Relaxed surfaces of BiC2O3 (C2/m)

Miller indices refer to the conventional cell with roughly a = 9.7 Å, b = 7.9 Å, c = 4.3 Å, beta = 95.8°. A slab's termination, or an adsorbate's site, needn't be the most stable one. Unless it was free, the lattice is the bulk crystal's, which may come from another functional.

A (100) slab (6 Bi, 12 C and 18 O atoms), relaxed in r2SCAN+rVV10:
36
Lattice="4.2954 0 0 0 7.8892 0 0 0 26.8547" pbc="T T F"
Bi 1.042 0 7.287
O 1.073 2.371 7.369
O 1.073 5.518 7.369
O 3.203 0 7.936
C 0.458 3.207 8.062
C 0.458 4.682 8.062
C 3.79 3.215 9.168
C 3.79 4.675 9.168
O 1.057 0 9.374
O 3.176 2.4 9.9
O 3.176 5.489 9.9
Bi 3.154 0 10.066
Bi 1.584 3.945 12.021
O 1.583 1.535 12.164
O 1.583 6.354 12.164
O 3.679 3.945 12.716
C 0.947 0.733 12.882
C 0.947 7.156 12.882
C 4.26 0.733 13.972
C 4.26 7.156 13.972
O 1.528 3.945 14.139
O 3.625 1.535 14.691
O 3.625 6.354 14.691
Bi 3.624 3.945 14.834
Bi 2.054 0 16.788
O 2.032 2.4 16.954
O 2.032 5.489 16.954
O 4.151 0 17.481
C 1.418 3.215 17.687
C 1.418 4.675 17.687
C 0.454 3.207 18.793
C 0.454 4.682 18.793
O 2.004 0 18.919
O 4.134 2.371 19.485
O 4.134 5.518 19.485
Bi 4.166 0 19.568
